Relaxed structures from a DFT study of C on In's site at the I2 stacking fault on (0001) in InN (P63mc)

They can include metastable forms and reference structures, such as a clean host or a free molecule. Learned potentials proposed many of the starting structures, and made any amorphous part.

A guest at one site (CIn95N96, charge +1), relaxed in r2SCAN:
192
Lattice="10.6427 -6.1446 0 0 12.2892 0 -1.7738 -1.0241 22.9259" pbc="T T T"
N -0.015 -0.009 2.135
N 3.564 -0.009 2.133
N 1.775 3.09 2.133
N 5.318 -3.075 2.176
N 8.87 -3.072 2.175
N 7.096 0.005 2.176
N 5.322 3.072 2.173
N 8.873 3.07 2.176
N -0.004 6.143 2.176
N 3.553 6.142 2.176
N 7.095 6.149 2.176
N 1.775 9.217 2.175
In 1.775 1.024 2.728
In 8.874 -5.123 2.849
In 3.548 -2.043 2.849
In 5.317 1.022 2.848
In 0.005 4.093 2.849
In 3.544 4.093 2.848
In 0.001 10.246 2.849
In 7.092 -2.046 2.852
In 8.869 1.024 2.869
In 7.099 4.098 2.851
In 1.775 7.164 2.852
In 5.322 7.169 2.869
N 1.775 1.024 4.874
N 8.898 -5.125 5.043
N 3.538 -2.021 5.043
N 7.087 -2.043 5.028
N 5.294 1.02 5.042
N 0.019 4.074 5.043
N 3.53 4.074 5.042
N 7.104 4.101 5.028
N 1.774 7.159 5.028
N 0.011 10.268 5.043
N 8.87 1.024 5.055
N 5.322 7.169 5.055
In 5.309 -3.059 5.724
In 8.859 -3.066 5.702
In 0.063 0.036 5.655
In 3.486 0.036 5.655
In 7.078 0.005 5.724
In 1.775 3.001 5.655
In 5.333 3.079 5.702
In 8.883 3.085 5.724
In 0.005 6.127 5.724
In 3.544 6.127 5.724
In 7.114 6.149 5.724
In 1.775 9.204 5.702
N 8.841 -3.055 7.864
N 5.238 -3.007 7.895
N 6.997 0.041 7.895
N 0.546 0.315 7.892
N 3.004 0.315 7.892
N 1.775 2.443 7.892
N 5.351 3.089 7.864
N 8.954 3.137 7.895
N 0.015 6.039 7.895
N 3.534 6.039 7.895
N 7.195 6.185 7.895
N 1.775 9.184 7.864
C 1.774 1.024 7.98
In 9 -5.064 8.591
In 3.435 -1.963 8.591
In 7.057 -2.026 8.588
In 8.87 1.024 8.569
In 5.192 1.08 8.591
In 0.018 3.956 8.591
In 3.532 3.956 8.591
In 7.134 4.119 8.588
In 1.774 7.124 8.588
In 5.322 7.169 8.569
In 0.114 10.326 8.591
N 8.899 -5.123 10.732
N 3.536 -2.021 10.732
N 7.098 -2.05 10.745
N 5.293 1.022 10.732
N 8.87 1.024 10.728
N 0.018 4.072 10.732
N 3.532 4.072 10.732
N 7.094 4.095 10.745
N 1.774 7.171 10.745
N 5.322 7.169 10.728
N 0.013 10.268 10.732
N 1.774 1.024 10.845
In 7.108 -4.105 11.439
In 8.883 -1.031 11.439
In 7.084 2.04 11.439
In 5.309 5.114 11.439
In 0 8.208 11.439
In 3.549 8.208 11.439
In 1.774 -0.962 11.479
In 5.32 -1.023 11.456
In 0.054 2.017 11.479
In 3.495 2.017 11.479
In 1.775 5.118 11.456
In 8.872 5.121 11.457
N 7.095 -4.098 13.608
N 5.319 -1.022 13.621
N 8.87 -1.023 13.607
N 7.097 2.047 13.607
N 1.774 5.117 13.621
N 5.321 5.122 13.607
N 8.872 5.122 13.622
N -0.001 8.193 13.608
N 3.549 8.192 13.607
N 1.774 -1.043 13.664
N -0.015 2.057 13.664
N 3.564 2.057 13.663
In 5.321 -3.074 14.32
In 8.861 -3.068 14.335
In 0.006 0.003 14.339
In 3.543 0.003 14.338
In 7.096 0.001 14.321
In 1.774 3.066 14.338
In 5.33 3.077 14.333
In 8.87 3.071 14.322
In -0.001 6.144 14.32
In 3.549 6.144 14.321
In 7.095 6.145 14.322
In 1.774 9.207 14.335
N 5.321 -3.074 16.488
N 8.861 -3.068 16.504
N -0.002 -0.002 16.509
N 3.551 -0.002 16.508
N 7.096 0.001 16.489
N 1.774 3.075 16.508
N 5.33 3.077 16.502
N 8.869 3.07 16.491
N -0.001 6.144 16.488
N 3.549 6.144 16.489
N 7.094 6.145 16.491
N 1.774 9.207 16.504
In 7.092 -4.097 17.191
In 1.775 -1.029 17.19
In 5.325 -1.027 17.19
In 8.869 -1.02 17.193
In 7.097 2.047 17.193
In -0.003 2.05 17.19
In 3.552 2.05 17.187
In 1.774 5.124 17.19
In 5.321 5.122 17.193
In 8.866 5.118 17.191
In -0.002 8.189 17.191
In 3.551 8.19 17.193
N 7.091 -4.096 19.362
N 1.776 -1.027 19.365
N 5.326 -1.027 19.363
N 8.87 -1.02 19.364
N 7.094 2.046 19.364
N -0.001 2.051 19.365
N 3.552 2.05 19.361
N 1.774 5.126 19.363
N 5.319 5.12 19.364
N 8.865 5.118 19.365
N -0.001 8.189 19.362
N 3.552 8.191 19.364
In 8.865 -3.07 20.047
In 0 0 20.045
In 3.552 0.002 20.044
In 1.778 3.075 20.044
In 1.774 9.211 20.047
In 5.321 -3.072 20.06
In 7.096 0 20.058
In 5.323 3.073 20.057
In 8.869 3.067 20.05
In 0 6.143 20.06
In 3.548 6.144 20.058
In 7.091 6.146 20.05
N 5.319 -3.071 22.238
N 8.861 -3.067 22.222
N 0 0 22.226
N 3.556 0.004 22.22
N 7.095 0 22.233
N 1.782 3.077 22.22
N 5.324 3.074 22.235
N 8.869 3.063 22.224
N 0 6.142 22.238
N 3.548 6.144 22.233
N 7.088 6.149 22.224
N 1.774 9.207 22.222
In 7.095 -4.096 22.918
In 1.785 -1.03 22.884
In 5.323 -1.022 22.921
In 8.867 -1.024 22.921
In 3.549 2.048 22.915
In 7.096 2.046 22.921
In 0.001 2.06 22.884
In 1.777 5.12 22.921
In 5.32 5.122 22.921
In 8.86 5.115 22.887
In 0.001 8.192 22.918
In 3.547 8.19 22.921

A guest at one site (CIn95N96, charge +1), relaxed in r2SCAN:
192
Lattice="10.6427 -6.1446 0 0 12.2892 0 -1.7738 -1.0241 22.9259" pbc="T T T"
In 7.075 -0.007 0
In 10.628 -0.016 0.002
In 5.302 3.061 0.008
In 3.531 6.131 0
In 5.301 9.212 0.002
N -0.037 -0.022 2.135
N 8.839 3.045 2.148
N 7.057 6.132 2.148
N 5.281 -3.076 2.184
N 8.857 -3.074 2.169
N 3.519 -0.01 2.162
N 7.054 -0.01 2.18
N 1.751 3.052 2.162
N 5.287 3.052 2.191
N -0.023 6.111 2.184
N 3.519 6.113 2.18
N 1.767 9.207 2.17
In 8.836 -5.136 2.832
In 1.73 0.999 2.827
In 7.074 4.084 2.843
In -0.03 10.22 2.832
In 7.072 -2.065 2.856
In 3.518 -2.035 2.895
In 5.277 1.004 2.889
In 8.843 1.002 2.857
In -0.004 4.064 2.895
In 3.508 4.068 2.889
In 1.748 7.157 2.856
In 5.289 7.157 2.857
N 8.812 -5.133 4.986
N 7.066 -2.072 5.031
N 1.684 0.972 4.988
N 8.838 0.975 5.034
N 7.074 4.083 5.017
N 1.74 7.154 5.031
N 5.264 7.166 5.034
N -0.039 10.197 4.986
N 3.502 -1.984 5.107
N 5.242 0.998 5.09
N 0.033 4.024 5.107
N 3.486 4.04 5.09
In 5.274 -3.067 5.719
In 8.839 -3.108 5.709
In -0.083 -0.048 5.733
In 7.049 -0.026 5.713
In 8.846 3.039 5.707
In 5.315 3.068 5.717
In -0.018 6.1 5.719
In 3.502 6.117 5.713
In 7.056 6.14 5.707
In 1.729 9.208 5.709
In 3.42 0.071 5.805
In 1.772 2.925 5.804
N -0.135 -0.079 7.818
N 8.859 -3.097 7.88
N 5.228 -3 7.894
N 7.021 -0.029 7.885
N 8.843 2.988 7.874
N 5.343 3.084 7.884
N 0.017 6.026 7.894
N 3.486 6.094 7.885
N 7.01 6.163 7.874
N 1.749 9.22 7.88
N 3.163 0.409 8.145
N 1.936 2.533 8.145
In 8.863 -5.174 8.535
In -0.049 10.262 8.535
In 7.075 -2.077 8.577
In 3.442 -1.958 8.592
In 8.859 0.954 8.565
In 5.329 1.077 8.606
In 0.026 3.958 8.592
In 3.599 4.075 8.606
In 7.127 4.114 8.562
In 1.739 7.164 8.577
In 5.257 7.193 8.565
C 2.29 1.322 8.783
N 1.946 1.123 10.155
N 8.912 -5.116 10.718
N 3.588 -2.009 10.729
N 7.134 -2.045 10.742
N 8.906 1.024 10.735
N 0.054 4.11 10.729
N 7.123 4.112 10.738
N 1.797 7.2 10.742
N 5.34 7.199 10.735
N 0.026 10.275 10.718
N 5.371 1.034 10.752
N 3.582 4.133 10.752
In 1.808 -0.958 11.283
In 0.075 2.043 11.282
In 7.138 -4.094 11.439
In 8.908 -1.02 11.444
In 3.626 2.092 11.401
In 8.898 5.136 11.446
In 0.024 8.227 11.439
In 3.571 8.223 11.444
In 5.372 -1.017 11.452
In 7.151 2.068 11.452
In 1.806 5.159 11.452
In 5.367 5.158 11.452
N 1.799 -0.961 13.475
N 0.068 2.038 13.475
N 7.128 -4.094 13.607
N 5.352 -1.016 13.612
N 8.906 -1.02 13.608
N 3.551 2.05 13.551
N 7.115 2.054 13.617
N 1.797 5.142 13.612
N 5.337 5.134 13.617
N 8.886 5.13 13.613
N 0.019 8.219 13.607
N 3.57 8.222 13.608
In 5.356 -3.064 14.318
In 8.926 -3.084 14.268
In 0.028 0.016 14.271
In 3.568 0.006 14.286
In 7.127 0.002 14.321
In 1.789 3.086 14.286
In 5.334 3.079 14.304
In 8.886 3.086 14.326
In 0.025 6.17 14.318
In 3.566 6.17 14.321
In 7.116 6.151 14.326
In 1.793 9.271 14.268
N 8.895 -3.075 16.442
N 0.016 0.009 16.443
N 1.785 9.241 16.442
N 5.336 -3.066 16.48
N 3.555 0.006 16.452
N 7.109 0.002 16.483
N 1.783 3.076 16.452
N 5.324 3.074 16.468
N 8.877 3.078 16.488
N 7.104 6.148 16.488
N 0.013 6.154 16.48
N 3.556 6.155 16.483
In 7.115 -4.087 17.172
In 1.783 -1.012 17.174
In 5.328 -1.017 17.176
In 8.885 -1.028 17.171
In 0.016 2.05 17.174
In 3.551 2.05 17.172
In 7.101 2.051 17.182
In 1.783 5.122 17.176
In 5.327 5.124 17.182
In 8.886 5.13 17.174
In 0.018 8.205 17.172
In 3.553 8.208 17.171
N 7.095 -4.092 19.342
N 1.773 -1.023 19.341
N 5.316 -1.025 19.346
N 8.869 -1.028 19.341
N 0.001 2.047 19.341
N 3.542 2.045 19.34
N 1.77 5.116 19.346
N 8.87 5.121 19.344
N 0.004 8.19 19.342
N 3.544 8.195 19.341
N 7.09 2.044 19.351
N 5.315 5.118 19.351
In 5.318 -3.074 20.049
In 8.869 -3.074 20.047
In -0.001 0 20.047
In 7.093 -0.008 20.047
In 5.314 3.068 20.049
In 8.869 3.068 20.039
In -0.003 6.142 20.049
In 3.54 6.147 20.047
In 7.091 6.146 20.039
In 1.772 9.218 20.047
In 3.545 0 20.051
In 1.773 3.07 20.051
N 5.304 -3.08 22.226
N 8.858 -3.081 22.216
N -0.013 -0.007 22.218
N 3.533 -0.005 22.222
N 7.081 -0.02 22.222
N 1.762 3.062 22.222
N 5.3 3.06 22.221
N 8.857 3.056 22.211
N -0.016 6.134 22.226
N 3.523 6.142 22.222
N 7.076 6.142 22.211
N 1.761 9.212 22.216
In 7.085 -4.1 22.918
In 1.76 -1.033 22.915
In -0.014 2.041 22.915
In 7.079 2.033 22.903
In 5.3 5.114 22.903
In 8.849 5.109 22.894
In -0.008 8.185 22.918

A guest at one site (CIn95N96, charge +1), relaxed in r2SCAN:
192
Lattice="10.6427 -6.1446 0 0 12.2892 0 -1.7738 -1.0241 22.9259" pbc="T T T"
In 8.883 -3.081 0.003
In 8.886 3.07 0.001
In 0.012 6.133 -0.001
In 3.558 6.132 0.001
In 7.111 6.142 0.001
N 5.347 -3.097 2.149
N 3.581 -0.019 2.138
N 7.13 -0.01 2.15
N 8.899 -3.09 2.187
N 0.025 -0.007 2.158
N 1.793 3.055 2.161
N 5.329 3.074 2.173
N 8.905 3.072 2.183
N 0.025 6.116 2.18
N 3.567 6.114 2.183
N 7.132 6.138 2.181
N 1.776 9.21 2.17
In 3.573 -2.067 2.832
In 7.113 -2.058 2.843
In 1.812 1.001 2.827
In 5.35 1.011 2.833
In 8.91 -5.137 2.887
In 8.898 1.015 2.857
In 0.034 4.07 2.886
In 3.546 4.067 2.896
In 7.115 4.083 2.856
In 5.344 7.149 2.857
In 1.795 7.16 2.855
In 0.026 10.257 2.895
N 3.583 -2.089 4.987
N 7.113 -2.059 5.017
N 1.859 0.975 4.987
N 5.375 1.014 4.987
N 8.923 1.024 5.034
N 7.121 4.076 5.031
N 5.349 7.122 5.034
N 1.805 7.157 5.03
N 8.945 -5.144 5.089
N 0.058 4.043 5.089
N 3.51 4.027 5.108
N 0.042 10.309 5.106
In 5.341 -3.102 5.707
In 8.873 -3.074 5.717
In 3.626 -0.045 5.732
In 7.132 -0.002 5.707
In 5.348 3.04 5.708
In 8.913 3.081 5.719
In 0.042 6.119 5.712
In 3.562 6.103 5.72
In 7.139 6.121 5.712
In 1.815 9.211 5.708
In 0.124 0.074 5.805
In 1.772 2.928 5.804
N 3.681 -0.077 7.818
N 5.344 -3.153 7.874
N 8.845 -3.058 7.884
N 7.178 0.021 7.874
N 5.328 3.051 7.88
N 8.96 3.148 7.894
N 3.528 6.029 7.894
N 0.059 6.097 7.885
N 7.166 6.119 7.885
N 1.796 9.222 7.88
N 0.382 0.412 8.145
N 1.608 2.536 8.145
In 3.592 -2.026 8.535
In 5.325 0.974 8.534
In 8.858 -5.064 8.606
In 7.061 -2.028 8.562
In 8.931 1.052 8.565
In 3.519 3.962 8.591
In -0.054 4.078 8.606
In 7.113 4.071 8.577
In 5.328 7.102 8.565
In 1.805 7.166 8.577
In 0.103 10.334 8.592
C 1.255 1.324 8.783
N 1.599 1.126 10.154
N 3.518 -2.012 10.719
N 7.064 -2.03 10.737
N 5.275 1.032 10.718
N 8.847 1.058 10.735
N 3.49 4.113 10.729
N 7.053 4.103 10.742
N 1.748 7.203 10.742
N 5.281 7.172 10.735
N -0.043 10.283 10.729
N 8.816 -5.108 10.752
N -0.037 4.136 10.752
In 1.737 -0.956 11.283
In 3.47 2.046 11.283
In 5.289 -1.005 11.446
In -0.081 2.095 11.401
In 7.049 2.054 11.439
In 5.279 5.127 11.443
In -0.027 8.227 11.444
In 3.52 8.23 11.439
In 7.036 -4.074 11.451
In 8.82 -0.984 11.451
In 8.815 5.13 11.452
In 1.738 5.162 11.452
N 1.744 -0.958 13.476
N 3.475 2.041 13.475
N 7.07 -4.087 13.616
N 5.299 -1.011 13.613
N 8.849 -1.007 13.615
N -0.008 2.053 13.551
N 7.058 2.054 13.607
N 1.747 5.145 13.613
N 5.28 5.128 13.607
N 8.834 5.131 13.613
N -0.027 8.225 13.608
N 3.524 8.222 13.607
In 5.3 -3.055 14.326
In 8.852 -3.062 14.302
In -0.024 0.009 14.286
In 3.515 0.019 14.272
In 7.07 0.01 14.326
In 1.754 3.089 14.286
In 5.26 3.064 14.268
In 8.829 3.083 14.319
In 7.058 6.15 14.32
In -0.023 6.173 14.32
In 3.518 6.173 14.319
In 1.751 9.274 14.269
N 3.528 0.012 16.444
N 5.29 3.072 16.44
N 1.758 9.243 16.443
N 5.307 -3.062 16.487
N 8.861 -3.067 16.466
N -0.012 0.009 16.452
N 7.081 0.007 16.487
N 1.76 3.079 16.453
N 8.848 3.08 16.481
N 7.075 6.149 16.482
N -0.014 6.157 16.482
N 3.53 6.157 16.482
In 7.084 -4.089 17.178
In 1.761 -1.009 17.175
In 5.3 -1.011 17.176
In 8.857 -1.017 17.182
In -0.009 2.054 17.173
In 3.528 2.053 17.175
In 7.068 2.059 17.173
In 1.758 5.126 17.175
In 5.301 5.118 17.172
In 8.857 5.131 17.173
In -0.01 8.21 17.17
In 3.526 8.208 17.174
N 7.095 -4.095 19.346
N 1.773 -1.021 19.343
N 5.318 -1.02 19.346
N -0.002 2.05 19.34
N 3.545 2.052 19.342
N 7.087 2.052 19.343
N 1.77 5.12 19.344
N 5.318 5.116 19.343
N 8.867 5.124 19.342
N -0.002 8.194 19.34
N 3.543 8.194 19.345
N 8.868 -1.024 19.35
In 5.321 -3.072 20.043
In 8.867 -3.072 20.05
In -0.003 0.002 20.045
In 3.547 0.005 20.047
In 7.095 0.004 20.047
In 1.771 3.074 20.046
In 8.865 3.074 20.038
In 3.545 6.142 20.045
In 7.091 6.145 20.044
In 1.77 9.217 20.045
In 5.318 3.073 20.058
In -0.001 6.147 20.051
N 5.337 -3.081 22.217
N 8.877 -3.08 22.222
N 0.009 -0.005 22.216
N 3.562 0.001 22.217
N 7.113 0 22.221
N 1.781 3.066 22.216
N 5.333 3.067 22.232
N 8.877 3.069 22.21
N 0.011 6.137 22.227
N 3.557 6.129 22.22
N 7.104 6.141 22.217
N 1.781 9.205 22.216
In 1.788 -1.032 22.898
In 5.338 -1.029 22.905
In 0.01 2.043 22.914
In 3.552 2.048 22.922
In 0.002 8.189 22.918
In 3.56 8.181 22.904
In -1.765 11.258 22.91

A guest at one site (CIn95N96, charge +1), relaxed in r2SCAN:
192
Lattice="10.6427 -6.1446 0 0 12.2892 0 -1.7738 -1.0241 22.9259" pbc="T T T"
N 5.324 -3.073 2.16
N 8.867 -3.071 2.165
N 0 0 2.162
N 3.55 0 2.158
N 7.098 -0.001 2.163
N 1.776 3.073 2.158
N 5.325 3.074 2.162
N 8.868 3.07 2.162
N 0.001 6.146 2.16
N 3.548 6.147 2.163
N 7.093 6.144 2.162
N 1.774 9.214 2.165
In 8.868 -5.12 2.849
In 3.549 -2.048 2.845
In 1.776 1.025 2.846
In 5.322 1.025 2.847
In 0.002 4.097 2.845
In 3.549 4.096 2.847
In 0 10.24 2.849
In 7.094 -2.049 2.854
In 8.871 1.023 2.853
In 7.096 4.096 2.852
In 1.773 7.167 2.854
In 5.322 7.171 2.853
N 8.866 -5.119 5.026
N 3.548 -2.048 5.02
N 7.091 -2.049 5.028
N 1.778 1.026 5.025
N 5.323 1.028 5.023
N 8.873 1.021 5.028
N 0.001 4.096 5.02
N 3.553 4.095 5.023
N 7.097 4.097 5.025
N 1.771 7.165 5.028
N 5.321 7.173 5.028
N 0.001 10.237 5.026
In 5.317 -3.069 5.717
In 8.869 -3.068 5.706
In 0.001 0 5.697
In 3.553 -0.001 5.705
In 7.095 0.001 5.706
In 1.776 3.077 5.705
In 5.326 3.075 5.715
In 8.867 3.069 5.709
In 0.001 6.139 5.717
In 3.549 6.144 5.706
In 7.092 6.144 5.709
In 1.778 9.214 5.706
N 5.309 -3.065 7.898
N 8.866 -3.064 7.886
N 0.001 0 7.877
N 3.558 -0.001 7.885
N 7.096 0 7.878
N 1.779 3.081 7.885
N 5.335 3.08 7.897
N 8.865 3.064 7.887
N 0.001 6.129 7.898
N 3.549 6.144 7.878
N 7.086 6.144 7.887
N 1.78 9.209 7.886
In 8.863 -5.116 8.539
In 1.782 1.028 8.538
In 0.001 10.233 8.539
In 3.537 -2.041 8.59
In 7.087 -2.041 8.572
In 5.333 1.028 8.572
In 8.868 1.013 8.573
In 0.001 4.083 8.59
In 3.557 4.104 8.572
In 7.106 4.102 8.59
In 1.777 7.158 8.572
In 5.311 7.172 8.573
N 8.851 -5.11 10.725
N 1.793 1.035 10.724
N 0.001 10.22 10.725
N 3.503 -2.022 10.801
N 7.07 -2.035 10.754
N 5.346 1.04 10.754
N 8.871 0.995 10.755
N 0.001 4.045 10.801
N 3.574 4.109 10.754
N 7.14 4.122 10.8
N 1.773 7.14 10.754
N 5.298 7.185 10.755
In 7.073 -4.083 11.428
In 1.718 -0.991 11.415
In 0.001 1.983 11.415
In 3.571 2.061 11.428
In 8.926 5.153 11.415
In 0.001 8.167 11.428
In 8.86 -1.052 11.464
In 5.303 -1.002 11.464
In 7.124 2.054 11.464
In 1.784 5.093 11.464
In 5.341 5.142 11.464
In 3.52 8.199 11.464
N 7.075 -4.085 13.599
N 8.881 -1.128 13.642
N 5.226 -0.983 13.642
N 3.569 2.06 13.599
N 7.179 2.11 13.642
N 1.762 5.017 13.642
N 5.417 5.162 13.642
N 0 8.168 13.599
N 3.464 8.254 13.642
N 1.231 -0.711 13.656
C 0 0 13.735
N 0 1.421 13.656
N 9.412 5.434 13.656
In 8.888 -3.215 14.343
In 5.289 -3.054 14.33
In 7.096 0 14.325
In 3.416 0.054 14.343
In 1.755 2.93 14.343
In 5.354 3.091 14.33
In 8.983 3.16 14.343
In 0 6.107 14.33
In 3.548 6.144 14.325
In 7.228 6.199 14.343
In 1.661 9.304 14.343
N 5.328 -3.076 16.484
N 8.89 -3.091 16.477
N 3.522 -0.009 16.477
N 7.096 0 16.476
N 1.754 3.054 16.477
N 5.315 3.068 16.485
N 8.875 3.099 16.477
N 3.548 6.144 16.476
N 7.121 6.136 16.477
N 0 6.152 16.484
N 1.768 9.243 16.477
N 0 0 16.626
In 7.102 -4.101 17.197
In 1.727 -0.997 17.221
In 5.31 -1.02 17.174
In 8.872 -1.036 17.174
In 0 1.993 17.221
In 3.541 2.044 17.197
In 7.105 2.056 17.174
In 1.772 5.109 17.174
In 5.333 5.124 17.174
In 8.917 5.148 17.221
In 0 8.2 17.197
In 3.539 8.201 17.174
N 5.321 -1.021 19.337
N 8.867 -1.026 19.338
N 7.099 2.047 19.338
N 1.777 5.118 19.337
N 5.323 5.124 19.338
N 3.545 8.191 19.338
N 7.095 -4.096 19.354
N 1.792 -1.035 19.398
N 3.549 2.049 19.354
N 0.001 2.069 19.398
N 8.851 5.11 19.398
N 0 8.192 19.354
In 5.316 -3.069 20.043
In 0 0 20.037
In 7.095 0 20.041
In 5.328 3.076 20.043
In 0.001 6.138 20.043
In 3.548 6.144 20.041
In 8.867 -3.068 20.066
In 3.553 -0.001 20.066
In 1.776 3.077 20.066
In 8.866 3.068 20.067
In 7.091 6.144 20.067
In 1.777 9.213 20.066
N 5.32 -3.071 22.212
N 8.864 -3.069 22.232
N 0 0 22.22
N 3.555 0.003 22.232
N 7.095 0 22.211
N 1.78 3.076 22.232
N 5.325 3.074 22.212
N 8.869 3.066 22.233
N 0.001 6.142 22.212
N 3.548 6.144 22.211
N 7.09 6.147 22.233
N 1.774 9.21 22.232
In 7.091 -4.094 22.92
In -1.772 -1.023 22.911
In 1.773 -1.023 22.909
In 5.326 -1.025 22.917
In 0.001 2.046 22.909
In 7.093 2.045 22.917
In 3.553 2.051 22.918
In -1.774 5.124 22.915
In 1.775 5.124 22.917
In 5.318 5.12 22.917
In 0 8.187 22.92
In 3.551 8.19 22.915

A guest at one site (CIn95N96, charge +1), relaxed in r2SCAN:
192
Lattice="10.6427 -6.1446 0 0 12.2892 0 -1.7738 -1.0241 22.9259" pbc="T T T"
N 5.316 -3.071 2.144
N 8.867 -3.078 2.135
N -0.002 -0.002 2.144
N 3.541 -0.002 2.145
N 7.095 -0.002 2.148
N 1.77 3.067 2.145
N 5.32 3.071 2.142
N 8.873 3.072 2.141
N -0.001 6.138 2.144
N 3.546 6.144 2.148
N 7.097 6.147 2.141
N 1.769 9.217 2.135
In 3.541 -2.052 2.845
In 7.093 -2.054 2.844
In 5.318 1.021 2.841
In 8.87 1.023 2.844
In -0.006 4.091 2.845
In 3.544 4.094 2.841
In 7.097 4.097 2.839
In 1.768 7.169 2.844
In 5.322 7.17 2.844
In 8.868 -5.121 2.851
In 1.77 1.021 2.852
In 0 10.24 2.851
N 8.858 -5.128 5.021
N 3.528 -2.058 5.016
N 7.08 -2.063 5.019
N 1.758 1.015 5.022
N 5.307 1.011 5.011
N 8.864 1.015 5.018
N -0.018 4.083 5.016
N 3.53 4.089 5.011
N 7.089 4.092 5.013
N 1.754 7.162 5.019
N 5.312 7.168 5.018
N -0.011 10.235 5.021
In 5.298 -3.074 5.725
In 8.854 -3.083 5.725
In -0.015 -0.009 5.723
In 3.533 -0.012 5.713
In 7.086 -0.009 5.701
In 1.757 3.065 5.713
In 5.309 3.065 5.694
In 8.86 3.063 5.718
In -0.012 6.125 5.725
In 3.535 6.14 5.701
In 7.083 6.14 5.718
In 1.758 9.208 5.725
N 5.27 -3.065 7.907
N 8.839 -3.092 7.901
N -0.024 -0.014 7.9
N 3.522 -0.015 7.887
N 7.079 -0.012 7.872
N 1.748 3.057 7.887
N 5.299 3.059 7.859
N 8.855 3.053 7.894
N -0.019 6.095 7.907
N 3.529 6.136 7.872
N 7.072 6.142 7.894
N 1.743 9.2 7.901
In 8.848 -5.138 8.607
In 7.063 -2.054 8.577
In 3.492 -2.046 8.625
In 1.753 1.011 8.577
In 5.304 1.014 8.555
In 8.852 0.998 8.582
In -0.026 4.046 8.625
In 3.531 4.086 8.555
In 7.07 4.081 8.569
In 1.753 7.143 8.577
In 5.291 7.166 8.582
In -0.025 10.23 8.607
N 5.302 1.004 10.729
N 3.521 4.089 10.729
N 7.046 4.068 10.731
N 8.846 -5.147 10.796
N 7.047 -2.055 10.756
N 3.431 -2.013 10.841
N 1.771 1.022 10.761
N 8.855 0.973 10.765
N -0.028 3.977 10.841
N 1.744 7.13 10.756
N 5.271 7.182 10.765
N -0.034 10.234 10.796
In 7.062 -4.104 11.447
In 5.27 -1.029 11.446
In 7.076 2.022 11.439
In 3.554 2.051 11.422
In 1.744 5.078 11.446
In 5.29 5.116 11.439
In -0.022 8.167 11.447
In 8.844 -1.08 11.469
In 1.652 -0.961 11.547
In -0.006 1.91 11.547
In 8.809 5.085 11.528
In 3.487 8.198 11.469
N 7.079 -4.103 13.622
N 5.255 -1.041 13.624
N 7.072 1.958 13.613
N 3.58 2.066 13.596
N 8.743 5.047 13.625
N 1.726 5.071 13.624
N 5.233 5.145 13.613
N -0.014 8.182 13.622
N 8.887 -1.163 13.652
N 3.436 8.277 13.652
N 1.416 -0.606 13.889
N 0.184 1.529 13.889
In 5.289 -3.086 14.324
In 7.092 -0.076 14.315
In 5.358 3.093 14.295
In 8.83 3.068 14.27
In -0.028 6.122 14.324
In 7.073 6.113 14.27
In 3.481 6.179 14.315
In 8.895 -3.237 14.369
In 3.571 0.073 14.353
In 1.849 3.056 14.353
In 1.645 9.321 14.369
C 0.569 0.328 14.543
N 0.273 0.157 15.903
N 5.334 -3.061 16.484
N 8.894 -3.087 16.5
N 3.605 0.034 16.495
N 7.125 -0.003 16.48
N 1.832 3.105 16.495
N 5.358 3.093 16.465
N 8.904 3.07 16.451
N 0.017 6.149 16.484
N 3.56 6.171 16.48
N 7.111 6.176 16.451
N 1.774 9.245 16.5
In 8.881 5.127 16.993
In 1.815 -0.987 17.095
In 0.053 2.064 17.095
In 7.099 -4.089 17.185
In 5.358 -1.021 17.195
In 8.893 -1.024 17.181
In 3.602 2.079 17.202
In 7.119 2.053 17.164
In 5.338 5.138 17.164
In 1.796 5.15 17.195
In 0.009 8.191 17.185
In 3.56 8.213 17.181
N 8.926 5.153 19.186
N 7.111 -4.085 19.341
N 1.775 -0.993 19.259
N 8.89 -1.021 19.342
N 0.028 2.033 19.259
N 7.118 2.061 19.329
N 5.344 5.133 19.329
N 0.018 8.2 19.341
N 3.561 8.208 19.342
N 5.34 -1.015 19.352
N 3.573 2.062 19.353
N 1.792 5.131 19.352
In 5.338 -3.065 20.05
In 8.899 -3.076 20.015
In 0.016 0.009 20.023
In 3.557 0.008 20.027
In 7.118 0.012 20.044
In 1.786 3.075 20.026
In 5.349 3.088 20.045
In 8.892 3.108 19.993
In 7.138 6.145 19.993
In 0.015 6.154 20.05
In 3.57 6.157 20.044
In 1.786 9.244 20.015
N 5.331 -3.07 22.211
N 8.885 -3.074 22.183
N 0.006 0.003 22.182
N 3.55 0.001 22.193
N 7.106 0.006 22.208
N 1.776 3.073 22.193
N 5.332 3.078 22.207
N 8.878 3.091 22.165
N 7.117 6.142 22.165
N 0.008 6.151 22.211
N 3.558 6.15 22.208
N 1.781 9.231 22.183
In 3.55 -4.088 22.902
In 7.109 -4.1 22.889
In -1.765 -1.02 22.905
In 1.778 -1.019 22.905
In 5.329 -1.019 22.904
In 0.007 2.049 22.905
In 3.555 2.052 22.897
In 7.113 2.058 22.897
In -1.765 5.117 22.902
In 1.783 5.123 22.904
In 5.339 5.13 22.897
In 0.004 8.206 22.889
